Relaxed surfaces of Tb2CN3Br (Cmmm)

Miller indices refer to the conventional cell with roughly a = 9.3 Å, b = 13.2 Å, c = 3.8 Å. A slab's termination, or an adsorbate's site, needn't be the most stable one. Unless it was free, the lattice is the bulk crystal's, which may come from another functional.

A (201) slab (8 Br, 8 C, 24 N and 16 Tb atoms), relaxed in r2SCAN:
56
Lattice="8.8591 0 0 -0.866 8.8167 0 0 0 25.9059" pbc="T T F"
N 5.684 6.27 7.88
N 7.316 1.49 8.18
N 0.768 7.426 8.18
Tb 4.278 4.719 8.415
Br 3.687 1.531 8.486
Br 1.163 3.819 8.486
C 6.921 2.58 8.585
C 1.891 7.14 8.585
Tb 7.685 5.934 8.664
Tb 5.155 8.229 8.664
Tb 0.501 0.553 8.971
N 6.525 3.666 9.011
N 3.01 6.853 9.011
N 7.16 7.898 9.65
N 4.074 4.493 10.581
N 8.084 5.51 11.084
N 4.693 8.584 11.084
Tb 2.674 2.95 11.245
C 5.232 0.87 11.511
Br 8.444 2.017 11.497
Tb 6.081 4.111 11.488
C 0.354 5.292 11.511
Tb 3.497 6.454 11.488
Br 1.181 8.601 11.497
Tb 6.897 7.608 11.818
N 4.91 1.967 11.95
N 1.477 5.078 11.95
N 5.499 6.065 12.459
N 2.494 2.751 13.447
N 6.516 3.738 13.956
N 3.083 6.85 13.956
Tb 1.096 1.209 14.088
Br 6.812 0.216 14.409
Tb 4.496 2.363 14.418
C 7.639 3.524 14.395
Tb 1.912 4.705 14.418
Br -0.451 6.8 14.409
C 2.761 7.947 14.395
Tb 5.319 5.867 14.661
N 3.3 0.233 14.822
N -0.091 3.307 14.822
N 3.919 4.323 15.325
N 0.833 0.919 16.256
N 4.983 1.964 16.894
N 1.468 5.151 16.894
Tb 7.492 8.264 16.935
Tb 2.838 0.588 17.241
Tb 0.308 2.882 17.241
C 6.102 1.677 17.321
C 1.072 6.237 17.321
Br 6.83 4.998 17.42
Br 4.306 7.286 17.42
Tb 3.715 4.098 17.491
N 7.225 1.39 17.726
N 0.677 7.327 17.726
N 2.309 2.547 18.026
